Relaxed structures from a DFT study of gaseous SbO2Cl; name: chlorodioxoantimony

They can include metastable forms and fragments. An ion may have rearranged or come apart. Learned potentials proposed many of the starting structures.

The neutral form of SbO2Cl (1 Cl, 2 O and 1 Sb atoms, singlet), relaxed in ωB97X-D3(BJ):
4
pbc="F F F"
Sb 0.23 0.101 -0.026
O 0.317 1.123 -1.485
O 1.305 -0.413 1.301
Cl -1.851 -0.811 0.211

The cation of SbO2Cl (1 Cl, 2 O and 1 Sb atoms, charge +1, doublet), relaxed in ωB97X-D3(BJ):
4
pbc="F F F"
Sb 0.162 -0.029 0.134
O 0.381 1.031 -1.448
O 1.41 -0.359 1.337
Cl -1.953 -0.643 -0.024

The anion of SbO2Cl (1 Cl, 2 O and 1 Sb atoms, charge -1, doublet), relaxed in ωB97X-D3(BJ):
4
pbc="F F F"
Sb 0.392 -0.283 -0.295
O 0.324 1.256 -1.304
O 1.238 -0.236 1.339
Cl -1.953 -0.737 0.26
